Relaxed structures from a DFT study of an adlayer of NO on Mo/N-terminated β-Mo2N(001)

They can include metastable forms and reference structures, such as a clean host or a free molecule. Learned potentials proposed many of the starting structures, and made any amorphous part.

A slab (Mo72N37O), relaxed in rev-vdW-DF2 with the first 72 atoms held:
110
Lattice="12.0037 0 0 -3.0009 9.0027 0 0 0 27.5" pbc="T T F"
Mo 1.511 1.5 6
Mo 7.512 1.5 6
Mo -1.49 4.501 6
Mo 4.511 4.501 6
Mo 1.51 7.502 6
Mo 7.512 7.502 6
N 0.01 0 6.094
N 6.012 0 6.094
N 3.011 3.001 6.094
N 9.013 3.001 6.094
N 0.01 6.002 6.094
N 6.012 6.002 6.094
Mo 4.511 1.5 6.189
Mo 10.513 1.5 6.189
Mo 1.511 4.501 6.189
Mo 7.512 4.501 6.189
Mo -1.49 7.502 6.189
Mo 4.511 7.502 6.189
Mo 3.011 0 7.997
Mo 9.013 0 7.997
Mo 0.01 3.001 7.997
Mo 6.012 3.001 7.997
Mo 3.011 6.002 7.997
Mo 9.013 6.002 7.997
N 1.511 1.5 8.091
N 7.512 1.5 8.091
N -1.49 4.501 8.091
N 4.511 4.501 8.091
N 1.51 7.502 8.091
N 7.512 7.502 8.091
Mo 0.01 0 8.185
Mo 6.012 0 8.185
Mo 3.011 3.001 8.185
Mo 9.013 3.001 8.185
Mo 0.01 6.002 8.185
Mo 6.012 6.002 8.185
Mo 4.511 1.5 9.993
Mo 10.513 1.5 9.993
Mo 1.511 4.501 9.993
Mo 7.512 4.501 9.993
Mo -1.49 7.502 9.993
Mo 4.511 7.502 9.993
N 3.011 0 10.088
N 9.013 0 10.088
N 0.01 3.001 10.088
N 6.012 3.001 10.088
N 3.011 6.002 10.088
N 9.013 6.002 10.088
Mo 1.511 1.5 10.182
Mo 7.512 1.5 10.182
Mo -1.49 4.501 10.182
Mo 4.511 4.501 10.182
Mo 1.51 7.502 10.182
Mo 7.512 7.502 10.182
Mo 0.01 0 11.99
Mo 6.012 0 11.99
Mo 3.011 3.001 11.99
Mo 9.013 3.001 11.99
Mo 0.01 6.002 11.99
Mo 6.012 6.002 11.99
N 4.511 1.5 12.084
N 10.513 1.5 12.084
N 1.511 4.501 12.084
N 7.512 4.501 12.084
N -1.49 7.502 12.084
N 4.511 7.502 12.084
Mo 3.011 0 12.178
Mo 9.013 0 12.178
Mo 0.01 3.001 12.178
Mo 6.012 3.001 12.178
Mo 3.011 6.002 12.178
Mo 9.013 6.002 12.178
N 6.01 0.001 14.05
Mo 7.509 1.501 14.142
N 3.006 2.994 14.053
N 8.999 3.013 14.066
N 0.02 5.987 14.057
N 5.999 6.014 14.061
Mo 1.532 7.485 14.149
N -2.983 8.991 14.057
Mo 1.517 1.48 14.153
Mo 10.499 1.488 14.212
Mo -1.496 4.487 14.189
Mo 4.506 4.509 14.155
Mo 1.579 4.564 14.232
Mo 7.529 7.514 14.181
Mo 4.505 1.505 14.266
Mo 7.513 4.521 14.256
Mo -1.487 7.479 14.251
Mo 4.467 7.474 14.255
Mo 5.967 0.003 16.047
Mo 9.068 0.088 16.031
Mo 3.015 3.037 16.05
Mo 6 3.015 15.978
Mo 3.012 5.998 15.993
Mo 9.023 6.003 16.003
Mo 0.019 8.981 15.988
Mo 11.908 0.073 16.112
Mo -0.041 2.905 16.087
Mo 9.074 2.943 16.087
Mo 0.005 6.005 16.052
Mo 6.013 6.014 16.054
N 1.612 1.47 16.277
N 7.44 1.512 16.264
N -1.48 4.524 16.34
N 4.513 4.525 16.341
N 1.519 7.472 16.338
N 7.507 7.471 16.339
N 11.199 1.532 17.377
O 9.796 1.532 17.531

A slab (Mo72N38O2), relaxed in rev-vdW-DF2 with the first 72 atoms held:
112
Lattice="12.0037 0 0 -3.0009 9.0027 0 0 0 27.5" pbc="T T F"
Mo 1.511 1.5 6
Mo 7.512 1.5 6
Mo -1.49 4.501 6
Mo 4.511 4.501 6
Mo 1.51 7.502 6
Mo 7.512 7.502 6
N 0.01 0 6.094
N 6.012 0 6.094
N 3.011 3.001 6.094
N 9.013 3.001 6.094
N 0.01 6.002 6.094
N 6.012 6.002 6.094
Mo 4.511 1.5 6.189
Mo 10.513 1.5 6.189
Mo 1.511 4.501 6.189
Mo 7.512 4.501 6.189
Mo -1.49 7.502 6.189
Mo 4.511 7.502 6.189
Mo 3.011 0 7.997
Mo 9.013 0 7.997
Mo 0.01 3.001 7.997
Mo 6.012 3.001 7.997
Mo 3.011 6.002 7.997
Mo 9.013 6.002 7.997
N 1.511 1.5 8.091
N 7.512 1.5 8.091
N -1.49 4.501 8.091
N 4.511 4.501 8.091
N 1.51 7.502 8.091
N 7.512 7.502 8.091
Mo 0.01 0 8.185
Mo 6.012 0 8.185
Mo 3.011 3.001 8.185
Mo 9.013 3.001 8.185
Mo 0.01 6.002 8.185
Mo 6.012 6.002 8.185
Mo 4.511 1.5 9.993
Mo 10.513 1.5 9.993
Mo 1.511 4.501 9.993
Mo 7.512 4.501 9.993
Mo -1.49 7.502 9.993
Mo 4.511 7.502 9.993
N 3.011 0 10.088
N 9.013 0 10.088
N 0.01 3.001 10.088
N 6.012 3.001 10.088
N 3.011 6.002 10.088
N 9.013 6.002 10.088
Mo 1.511 1.5 10.182
Mo 7.512 1.5 10.182
Mo -1.49 4.501 10.182
Mo 4.511 4.501 10.182
Mo 1.51 7.502 10.182
Mo 7.512 7.502 10.182
Mo 0.01 0 11.99
Mo 6.012 0 11.99
Mo 3.011 3.001 11.99
Mo 9.013 3.001 11.99
Mo 0.01 6.002 11.99
Mo 6.012 6.002 11.99
N 4.511 1.5 12.084
N 10.513 1.5 12.084
N 1.511 4.501 12.084
N 7.512 4.501 12.084
N -1.49 7.502 12.084
N 4.511 7.502 12.084
Mo 3.011 0 12.178
Mo 9.013 0 12.178
Mo 0.01 3.001 12.178
Mo 6.012 3.001 12.178
Mo 3.011 6.002 12.178
Mo 9.013 6.002 12.178
N 2.998 3.011 14.035
N 5.994 0.017 14.059
Mo 1.505 1.487 14.149
Mo 7.531 1.481 14.097
N 9.014 3.004 14.06
Mo 4.513 4.519 14.146
N 0.011 6.002 14.066
N 6.013 6.008 14.063
N -2.982 8.989 14.063
Mo 10.549 1.532 14.197
Mo -1.47 4.463 14.2
Mo 1.498 4.506 14.201
Mo 7.512 4.502 14.233
Mo 1.553 7.482 14.194
Mo 4.466 7.472 14.198
Mo 7.526 7.492 14.219
Mo 4.505 1.521 14.256
Mo -1.494 7.487 14.26
Mo 6.001 3.016 15.959
Mo 2.966 3.054 16.025
Mo 9.017 5.998 16.019
Mo 0.038 9.002 15.993
Mo 8.988 0.033 16.115
Mo 11.859 0.075 16.118
Mo -0.032 2.899 16.104
Mo 9.101 2.98 16.071
Mo -0.007 6.01 16.06
Mo 3.093 6.061 16.099
Mo 5.909 6.151 16.12
Mo 3.022 8.931 16.076
N 7.454 1.568 16.182
N 1.595 1.463 16.282
N 4.521 4.449 16.29
N -1.458 4.523 16.367
N 1.48 7.474 16.368
N 7.54 7.455 16.37
N 11.158 1.531 17.379
N 4.469 6.867 17.382
O 9.763 1.56 17.537
O 4.447 8.262 17.531

A slab (Mo72N38O2), relaxed in rev-vdW-DF2 with the first 72 atoms held:
112
Lattice="12.0037 0 0 -3.0009 9.0027 0 0 0 27.5" pbc="T T F"
Mo 1.511 1.5 6
Mo 7.512 1.5 6
Mo -1.49 4.501 6
Mo 4.511 4.501 6
Mo 1.51 7.502 6
Mo 7.512 7.502 6
N 0.01 0 6.094
N 6.012 0 6.094
N 3.011 3.001 6.094
N 9.013 3.001 6.094
N 0.01 6.002 6.094
N 6.012 6.002 6.094
Mo 4.511 1.5 6.189
Mo 10.513 1.5 6.189
Mo 1.511 4.501 6.189
Mo 7.512 4.501 6.189
Mo -1.49 7.502 6.189
Mo 4.511 7.502 6.189
Mo 3.011 0 7.997
Mo 9.013 0 7.997
Mo 0.01 3.001 7.997
Mo 6.012 3.001 7.997
Mo 3.011 6.002 7.997
Mo 9.013 6.002 7.997
N 1.511 1.5 8.091
N 7.512 1.5 8.091
N -1.49 4.501 8.091
N 4.511 4.501 8.091
N 1.51 7.502 8.091
N 7.512 7.502 8.091
Mo 0.01 0 8.185
Mo 6.012 0 8.185
Mo 3.011 3.001 8.185
Mo 9.013 3.001 8.185
Mo 0.01 6.002 8.185
Mo 6.012 6.002 8.185
Mo 4.511 1.5 9.993
Mo 10.513 1.5 9.993
Mo 1.511 4.501 9.993
Mo 7.512 4.501 9.993
Mo -1.49 7.502 9.993
Mo 4.511 7.502 9.993
N 3.011 0 10.088
N 9.013 0 10.088
N 0.01 3.001 10.088
N 6.012 3.001 10.088
N 3.011 6.002 10.088
N 9.013 6.002 10.088
Mo 1.511 1.5 10.182
Mo 7.512 1.5 10.182
Mo -1.49 4.501 10.182
Mo 4.511 4.501 10.182
Mo 1.51 7.502 10.182
Mo 7.512 7.502 10.182
Mo 0.01 0 11.99
Mo 6.012 0 11.99
Mo 3.011 3.001 11.99
Mo 9.013 3.001 11.99
Mo 0.01 6.002 11.99
Mo 6.012 6.002 11.99
N 4.511 1.5 12.084
N 10.513 1.5 12.084
N 1.511 4.501 12.084
N 7.512 4.501 12.084
N -1.49 7.502 12.084
N 4.511 7.502 12.084
Mo 3.011 0 12.178
Mo 9.013 0 12.178
Mo 0.01 3.001 12.178
Mo 6.012 3.001 12.178
Mo 3.011 6.002 12.178
Mo 9.013 6.002 12.178
N -2.982 8.987 14.048
N 3.02 8.987 14.048
Mo 1.514 1.482 14.093
Mo 7.516 1.482 14.093
N 2.99 3.008 14.06
N 8.992 3.008 14.06
N 0.006 5.994 14.066
N 6.008 5.994 14.066
Mo 4.499 1.492 14.21
Mo 10.501 1.492 14.21
Mo 4.497 4.491 14.191
Mo 10.499 4.491 14.191
Mo 1.574 4.571 14.234
Mo 7.576 4.571 14.233
Mo -1.52 7.461 14.246
Mo 1.549 7.504 14.179
Mo 4.482 7.461 14.246
Mo 7.551 7.504 14.179
Mo 3.076 0.067 16.031
Mo 9.078 0.067 16.031
Mo 3.017 5.991 16.008
Mo 9.019 5.991 16.008
Mo 5.859 0.066 16.1
Mo 11.861 0.065 16.1
Mo -0.065 2.916 16.069
Mo 5.937 2.916 16.069
Mo 3.123 2.994 16.081
Mo 9.125 2.994 16.081
Mo 0.007 6.028 16.053
Mo 6.009 6.027 16.053
N 1.544 1.496 16.163
N 7.546 1.496 16.163
N -1.456 4.56 16.372
N 4.546 4.56 16.373
N 1.518 7.452 16.362
N 7.519 7.452 16.362
N 5.193 1.534 17.374
N 11.195 1.533 17.373
O 3.793 1.552 17.524
O 9.795 1.552 17.524

A slab (Mo72N38O2), relaxed in rev-vdW-DF2 with the first 72 atoms held:
112
Lattice="12.0037 0 0 -3.0009 9.0027 0 0 0 27.5" pbc="T T F"
Mo 1.511 1.5 6
Mo 7.512 1.5 6
Mo -1.49 4.501 6
Mo 4.511 4.501 6
Mo 1.51 7.502 6
Mo 7.512 7.502 6
N 0.01 0 6.094
N 6.012 0 6.094
N 3.011 3.001 6.094
N 9.013 3.001 6.094
N 0.01 6.002 6.094
N 6.012 6.002 6.094
Mo 4.511 1.5 6.189
Mo 10.513 1.5 6.189
Mo 1.511 4.501 6.189
Mo 7.512 4.501 6.189
Mo -1.49 7.502 6.189
Mo 4.511 7.502 6.189
Mo 3.011 0 7.997
Mo 9.013 0 7.997
Mo 0.01 3.001 7.997
Mo 6.012 3.001 7.997
Mo 3.011 6.002 7.997
Mo 9.013 6.002 7.997
N 1.511 1.5 8.091
N 7.512 1.5 8.091
N -1.49 4.501 8.091
N 4.511 4.501 8.091
N 1.51 7.502 8.091
N 7.512 7.502 8.091
Mo 0.01 0 8.185
Mo 6.012 0 8.185
Mo 3.011 3.001 8.185
Mo 9.013 3.001 8.185
Mo 0.01 6.002 8.185
Mo 6.012 6.002 8.185
Mo 4.511 1.5 9.993
Mo 10.513 1.5 9.993
Mo 1.511 4.501 9.993
Mo 7.512 4.501 9.993
Mo -1.49 7.502 9.993
Mo 4.511 7.502 9.993
N 3.011 0 10.088
N 9.013 0 10.088
N 0.01 3.001 10.088
N 6.012 3.001 10.088
N 3.011 6.002 10.088
N 9.013 6.002 10.088
Mo 1.511 1.5 10.182
Mo 7.512 1.5 10.182
Mo -1.49 4.501 10.182
Mo 4.511 4.501 10.182
Mo 1.51 7.502 10.182
Mo 7.512 7.502 10.182
Mo 0.01 0 11.99
Mo 6.012 0 11.99
Mo 3.011 3.001 11.99
Mo 9.013 3.001 11.99
Mo 0.01 6.002 11.99
Mo 6.012 6.002 11.99
N 4.511 1.5 12.084
N 10.513 1.5 12.084
N 1.511 4.501 12.084
N 7.512 4.501 12.084
N -1.49 7.502 12.084
N 4.511 7.502 12.084
Mo 3.011 0 12.178
Mo 9.013 0 12.178
Mo 0.01 3.001 12.178
Mo 6.012 3.001 12.178
Mo 3.011 6.002 12.178
Mo 9.013 6.002 12.178
N 0.017 0.01 14.038
N 6.019 0.01 14.038
Mo 1.532 1.497 14.146
Mo 7.534 1.497 14.146
N 3.023 3.004 14.062
N 9.025 3.004 14.062
N 0.001 6.008 14.068
N 6.003 6.008 14.068
Mo 1.518 7.484 14.126
Mo 7.519 7.484 14.126
Mo 4.428 1.427 14.21
Mo 10.43 1.427 14.21
Mo -1.491 4.494 14.223
Mo 1.53 4.52 14.219
Mo 4.511 4.494 14.223
Mo 7.531 4.52 14.219
Mo -1.461 7.54 14.238
Mo 4.541 7.54 14.238
Mo 3.011 0 15.972
Mo 9.013 0 15.973
Mo 5.958 0.061 16.022
Mo 11.96 0.061 16.022
Mo 2.935 5.944 16.036
Mo 8.938 5.944 16.036
Mo 0.091 3.045 16.102
Mo 6.093 3.045 16.102
Mo 2.919 3.106 16.119
Mo 8.921 3.106 16.119
Mo 0.082 5.955 16.087
Mo 6.084 5.955 16.087
N 1.537 1.418 16.298
N 7.539 1.418 16.298
N 1.514 7.557 16.273
N 7.516 7.557 16.273
N -1.478 4.512 16.355
N 4.524 4.511 16.355
N 1.458 3.826 17.378
N 7.46 3.826 17.378
O 1.468 5.221 17.549
O 7.471 5.221 17.55

A slab (Mo72N38O2), relaxed in rev-vdW-DF2 with the first 72 atoms held:
112
Lattice="12.0037 0 0 -3.0009 9.0027 0 0 0 27.5" pbc="T T F"
Mo 1.511 1.5 6
Mo 7.512 1.5 6
Mo -1.49 4.501 6
Mo 4.511 4.501 6
Mo 1.51 7.502 6
Mo 7.512 7.502 6
N 0.01 0 6.094
N 6.012 0 6.094
N 3.011 3.001 6.094
N 9.013 3.001 6.094
N 0.01 6.002 6.094
N 6.012 6.002 6.094
Mo 4.511 1.5 6.189
Mo 10.513 1.5 6.189
Mo 1.511 4.501 6.189
Mo 7.512 4.501 6.189
Mo -1.49 7.502 6.189
Mo 4.511 7.502 6.189
Mo 3.011 0 7.997
Mo 9.013 0 7.997
Mo 0.01 3.001 7.997
Mo 6.012 3.001 7.997
Mo 3.011 6.002 7.997
Mo 9.013 6.002 7.997
N 1.511 1.5 8.091
N 7.512 1.5 8.091
N -1.49 4.501 8.091
N 4.511 4.501 8.091
N 1.51 7.502 8.091
N 7.512 7.502 8.091
Mo 0.01 0 8.185
Mo 6.012 0 8.185
Mo 3.011 3.001 8.185
Mo 9.013 3.001 8.185
Mo 0.01 6.002 8.185
Mo 6.012 6.002 8.185
Mo 4.511 1.5 9.993
Mo 10.513 1.5 9.993
Mo 1.511 4.501 9.993
Mo 7.512 4.501 9.993
Mo -1.49 7.502 9.993
Mo 4.511 7.502 9.993
N 3.011 0 10.088
N 9.013 0 10.088
N 0.01 3.001 10.088
N 6.012 3.001 10.088
N 3.011 6.002 10.088
N 9.013 6.002 10.088
Mo 1.511 1.5 10.182
Mo 7.512 1.5 10.182
Mo -1.49 4.501 10.182
Mo 4.511 4.501 10.182
Mo 1.51 7.502 10.182
Mo 7.512 7.502 10.182
Mo 0.01 0 11.99
Mo 6.012 0 11.99
Mo 3.011 3.001 11.99
Mo 9.013 3.001 11.99
Mo 0.01 6.002 11.99
Mo 6.012 6.002 11.99
N 4.511 1.5 12.084
N 10.513 1.5 12.084
N 1.511 4.501 12.084
N 7.512 4.501 12.084
N -1.49 7.502 12.084
N 4.511 7.502 12.084
Mo 3.011 0 12.178
Mo 9.013 0 12.178
Mo 0.01 3.001 12.178
Mo 6.012 3.001 12.178
Mo 3.011 6.002 12.178
Mo 9.013 6.002 12.178
N -0.003 0.01 14.056
N 5.996 0.014 14.051
N 3.011 3.001 14.065
N 9.013 3.001 14.068
N 0.027 5.987 14.052
N 6.025 5.992 14.056
Mo 1.51 7.502 14.092
Mo 7.512 7.503 14.088
Mo 1.476 1.501 14.185
Mo 7.484 1.499 14.186
Mo 4.569 1.573 14.229
Mo 1.453 4.428 14.229
Mo -1.461 4.503 14.187
Mo 4.546 4.5 14.185
Mo -1.495 7.488 14.212
Mo 4.517 7.517 14.212
Mo 10.555 1.539 14.254
Mo 7.47 4.462 14.255
Mo 0.008 2.996 16.011
Mo 6.014 3.005 16.011
Mo 9.082 6.077 16.026
Mo 5.942 8.927 16.026
Mo 3.011 3.001 16.051
Mo 9.012 3.001 16.055
Mo 5.885 6.033 16.077
Mo -0.135 6.051 16.105
Mo 3.086 6.09 16.061
Mo -0.065 8.915 16.061
Mo -2.865 8.97 16.077
Mo 3.155 8.954 16.105
N 1.51 7.502 16.169
N 7.512 7.502 16.156
N 1.523 1.553 16.364
N 7.528 1.551 16.368
N 4.498 4.448 16.364
N 10.497 4.45 16.368
N -0.793 7.521 17.384
N 3.814 7.484 17.383
O -2.196 7.539 17.525
O 5.217 7.465 17.525

A slab (Mo72N39O3), relaxed in rev-vdW-DF2 with the first 72 atoms held:
114
Lattice="12.0037 0 0 -3.0009 9.0027 0 0 0 27.5" pbc="T T F"
Mo 1.511 1.5 6
Mo 7.512 1.5 6
Mo -1.49 4.501 6
Mo 4.511 4.501 6
Mo 1.51 7.502 6
Mo 7.512 7.502 6
N 0.01 0 6.094
N 6.012 0 6.094
N 3.011 3.001 6.094
N 9.013 3.001 6.094
N 0.01 6.002 6.094
N 6.012 6.002 6.094
Mo 4.511 1.5 6.189
Mo 10.513 1.5 6.189
Mo 1.511 4.501 6.189
Mo 7.512 4.501 6.189
Mo -1.49 7.502 6.189
Mo 4.511 7.502 6.189
Mo 3.011 0 7.997
Mo 9.013 0 7.997
Mo 0.01 3.001 7.997
Mo 6.012 3.001 7.997
Mo 3.011 6.002 7.997
Mo 9.013 6.002 7.997
N 1.511 1.5 8.091
N 7.512 1.5 8.091
N -1.49 4.501 8.091
N 4.511 4.501 8.091
N 1.51 7.502 8.091
N 7.512 7.502 8.091
Mo 0.01 0 8.185
Mo 6.012 0 8.185
Mo 3.011 3.001 8.185
Mo 9.013 3.001 8.185
Mo 0.01 6.002 8.185
Mo 6.012 6.002 8.185
Mo 4.511 1.5 9.993
Mo 10.513 1.5 9.993
Mo 1.511 4.501 9.993
Mo 7.512 4.501 9.993
Mo -1.49 7.502 9.993
Mo 4.511 7.502 9.993
N 3.011 0 10.088
N 9.013 0 10.088
N 0.01 3.001 10.088
N 6.012 3.001 10.088
N 3.011 6.002 10.088
N 9.013 6.002 10.088
Mo 1.511 1.5 10.182
Mo 7.512 1.5 10.182
Mo -1.49 4.501 10.182
Mo 4.511 4.501 10.182
Mo 1.51 7.502 10.182
Mo 7.512 7.502 10.182
Mo 0.01 0 11.99
Mo 6.012 0 11.99
Mo 3.011 3.001 11.99
Mo 9.013 3.001 11.99
Mo 0.01 6.002 11.99
Mo 6.012 6.002 11.99
N 4.511 1.5 12.084
N 10.513 1.5 12.084
N 1.511 4.501 12.084
N 7.512 4.501 12.084
N -1.49 7.502 12.084
N 4.511 7.502 12.084
Mo 3.011 0 12.178
Mo 9.013 0 12.178
Mo 0.01 3.001 12.178
Mo 6.012 3.001 12.178
Mo 3.011 6.002 12.178
Mo 9.013 6.002 12.178
N 0 0 14.041
N 9.021 3 14.045
Mo 1.521 1.491 14.106
Mo 7.481 1.53 14.091
N 3.009 3.005 14.055
N 0.015 5.999 14.079
N 6.006 6.009 14.07
N 3.01 8.995 14.062
Mo 4.517 1.51 14.19
Mo 10.526 1.502 14.242
Mo 1.513 4.511 14.217
Mo 4.518 4.492 14.228
Mo 7.49 4.482 14.185
Mo 10.479 4.518 14.206
Mo -1.486 7.497 14.174
Mo 1.5 7.514 14.241
Mo 4.501 7.499 14.241
Mo 7.537 7.486 14.202
Mo 0.005 3.032 15.97
Mo 3.013 6.003 16.027
Mo 6.039 8.997 15.963
Mo 5.878 0.019 16.076
Mo 3.183 2.935 16.106
Mo 6.044 2.961 16.12
Mo 8.962 3.069 16.061
Mo 6.131 5.852 16.132
Mo -0.114 6.122 16.141
Mo -2.91 8.914 16.059
Mo 3.009 0.078 16.174
N 7.552 1.411 16.177
N 1.45 1.598 16.204
Mo 9.011 6.005 16.277
N 7.482 7.567 16.344
N -1.47 4.437 16.354
N 4.512 4.535 16.38
N 1.499 7.455 16.395
N 3.851 1.502 17.396
N 7.533 5.112 17.393
N -1.508 6.876 17.4
O 5.242 1.442 17.541
O 7.574 3.714 17.536
O -1.543 8.275 17.543

A slab (Mo72N39O3), relaxed in rev-vdW-DF2 with the first 72 atoms held:
114
Lattice="12.0037 0 0 -3.0009 9.0027 0 0 0 27.5" pbc="T T F"
Mo 1.511 1.5 6
Mo 7.512 1.5 6
Mo -1.49 4.501 6
Mo 4.511 4.501 6
Mo 1.51 7.502 6
Mo 7.512 7.502 6
N 0.01 0 6.094
N 6.012 0 6.094
N 3.011 3.001 6.094
N 9.013 3.001 6.094
N 0.01 6.002 6.094
N 6.012 6.002 6.094
Mo 4.511 1.5 6.189
Mo 10.513 1.5 6.189
Mo 1.511 4.501 6.189
Mo 7.512 4.501 6.189
Mo -1.49 7.502 6.189
Mo 4.511 7.502 6.189
Mo 3.011 0 7.997
Mo 9.013 0 7.997
Mo 0.01 3.001 7.997
Mo 6.012 3.001 7.997
Mo 3.011 6.002 7.997
Mo 9.013 6.002 7.997
N 1.511 1.5 8.091
N 7.512 1.5 8.091
N -1.49 4.501 8.091
N 4.511 4.501 8.091
N 1.51 7.502 8.091
N 7.512 7.502 8.091
Mo 0.01 0 8.185
Mo 6.012 0 8.185
Mo 3.011 3.001 8.185
Mo 9.013 3.001 8.185
Mo 0.01 6.002 8.185
Mo 6.012 6.002 8.185
Mo 4.511 1.5 9.993
Mo 10.513 1.5 9.993
Mo 1.511 4.501 9.993
Mo 7.512 4.501 9.993
Mo -1.49 7.502 9.993
Mo 4.511 7.502 9.993
N 3.011 0 10.088
N 9.013 0 10.088
N 0.01 3.001 10.088
N 6.012 3.001 10.088
N 3.011 6.002 10.088
N 9.013 6.002 10.088
Mo 1.511 1.5 10.182
Mo 7.512 1.5 10.182
Mo -1.49 4.501 10.182
Mo 4.511 4.501 10.182
Mo 1.51 7.502 10.182
Mo 7.512 7.502 10.182
Mo 0.01 0 11.99
Mo 6.012 0 11.99
Mo 3.011 3.001 11.99
Mo 9.013 3.001 11.99
Mo 0.01 6.002 11.99
Mo 6.012 6.002 11.99
N 4.511 1.5 12.084
N 10.513 1.5 12.084
N 1.511 4.501 12.084
N 7.512 4.501 12.084
N -1.49 7.502 12.084
N 4.511 7.502 12.084
Mo 3.011 0 12.178
Mo 9.013 0 12.178
Mo 0.01 3.001 12.178
Mo 6.012 3.001 12.178
Mo 3.011 6.002 12.178
Mo 9.013 6.002 12.178
N 3.018 3.004 14.043
N 8.989 3.03 14.044
N 3.027 8.987 14.05
N 0.017 0.012 14.092
Mo 1.527 1.503 14.087
Mo 7.497 1.522 14.092
N 0.018 5.993 14.067
N 6.013 6.019 14.055
Mo 4.589 1.56 14.185
Mo 10.545 1.562 14.21
Mo 1.563 4.529 14.23
Mo 4.503 4.482 14.157
Mo 10.488 4.519 14.201
Mo 7.532 4.552 14.221
Mo -1.547 7.45 14.219
Mo 4.439 7.428 14.237
Mo 1.546 7.481 14.203
Mo 7.553 7.497 14.19
Mo 9.1 0.118 16.037
Mo -0.054 2.867 16.021
Mo 5.941 2.923 16.047
Mo 3.028 5.963 16.002
Mo 5.982 5.979 16.04
Mo 9.074 6.105 16.046
Mo 5.832 0.077 16.105
Mo 3.114 2.935 16.061
Mo 9.159 2.948 16.095
Mo -0.102 6.118 16.113
Mo 8.879 8.929 16.13
N 1.501 1.478 16.16
N 7.509 1.505 16.172
Mo 0.036 8.957 16.193
N -1.475 4.528 16.349
N 1.6 7.401 16.346
N 7.395 7.429 16.349
N 4.518 4.5 16.353
N 5.21 1.539 17.39
N 9.814 1.488 17.38
N -0.828 7.571 17.386
O 11.208 1.448 17.543
O 3.805 1.567 17.526
O -2.207 7.568 17.56

A slab (Mo72N39O3), relaxed in rev-vdW-DF2 with the first 72 atoms held:
114
Lattice="12.0037 0 0 -3.0009 9.0027 0 0 0 27.5" pbc="T T F"
Mo 1.511 1.5 6
Mo 7.512 1.5 6
Mo -1.49 4.501 6
Mo 4.511 4.501 6
Mo 1.51 7.502 6
Mo 7.512 7.502 6
N 0.01 0 6.094
N 6.012 0 6.094
N 3.011 3.001 6.094
N 9.013 3.001 6.094
N 0.01 6.002 6.094
N 6.012 6.002 6.094
Mo 4.511 1.5 6.189
Mo 10.513 1.5 6.189
Mo 1.511 4.501 6.189
Mo 7.512 4.501 6.189
Mo -1.49 7.502 6.189
Mo 4.511 7.502 6.189
Mo 3.011 0 7.997
Mo 9.013 0 7.997
Mo 0.01 3.001 7.997
Mo 6.012 3.001 7.997
Mo 3.011 6.002 7.997
Mo 9.013 6.002 7.997
N 1.511 1.5 8.091
N 7.512 1.5 8.091
N -1.49 4.501 8.091
N 4.511 4.501 8.091
N 1.51 7.502 8.091
N 7.512 7.502 8.091
Mo 0.01 0 8.185
Mo 6.012 0 8.185
Mo 3.011 3.001 8.185
Mo 9.013 3.001 8.185
Mo 0.01 6.002 8.185
Mo 6.012 6.002 8.185
Mo 4.511 1.5 9.993
Mo 10.513 1.5 9.993
Mo 1.511 4.501 9.993
Mo 7.512 4.501 9.993
Mo -1.49 7.502 9.993
Mo 4.511 7.502 9.993
N 3.011 0 10.088
N 9.013 0 10.088
N 0.01 3.001 10.088
N 6.012 3.001 10.088
N 3.011 6.002 10.088
N 9.013 6.002 10.088
Mo 1.511 1.5 10.182
Mo 7.512 1.5 10.182
Mo -1.49 4.501 10.182
Mo 4.511 4.501 10.182
Mo 1.51 7.502 10.182
Mo 7.512 7.502 10.182
Mo 0.01 0 11.99
Mo 6.012 0 11.99
Mo 3.011 3.001 11.99
Mo 9.013 3.001 11.99
Mo 0.01 6.002 11.99
Mo 6.012 6.002 11.99
N 4.511 1.5 12.084
N 10.513 1.5 12.084
N 1.511 4.501 12.084
N 7.512 4.501 12.084
N -1.49 7.502 12.084
N 4.511 7.502 12.084
Mo 3.011 0 12.179
Mo 9.013 0 12.179
Mo 0.01 3.001 12.179
Mo 6.012 3.001 12.179
Mo 3.011 6.002 12.179
Mo 9.013 6.002 12.179
N 3.032 2.975 14.039
N 9.01 3.002 14.042
N 0 0.015 14.06
Mo 4.518 4.461 14.133
N 0.004 5.994 14.094
N 6.006 6.009 14.063
N 3.018 8.982 14.05
Mo 10.437 1.429 14.186
Mo 1.54 1.476 14.161
Mo 4.508 1.476 14.231
Mo 7.53 1.523 14.159
Mo 7.437 4.431 14.198
Mo 1.501 4.474 14.205
Mo 10.489 4.514 14.154
Mo 1.499 7.491 14.167
Mo 7.487 7.514 14.21
Mo -1.433 7.558 14.18
Mo 4.561 7.547 14.265
Mo 9.027 0.037 16
Mo 6.03 0.082 16.032
Mo 6.053 3.069 16.03
Mo 2.909 5.896 15.993
Mo -0.051 8.89 16.006
Mo 0.092 3.099 16.066
Mo 2.871 3.087 16.092
Mo 8.897 3.117 16.107
Mo 6.118 5.923 16.082
Mo 0.164 6.114 16.137
Mo -2.896 8.858 16.113
N -1.4 4.515 16.25
N 4.483 4.495 16.247
Mo 9.005 6 16.243
N 1.533 1.407 16.285
N 7.527 1.521 16.345
N 1.653 7.611 16.318
N 7.411 7.546 16.354
N 1.452 3.835 17.379
N 8.186 4.496 17.4
N -2.12 7.465 17.372
O 6.784 4.512 17.547
O 1.511 5.223 17.578
O -0.738 7.479 17.561
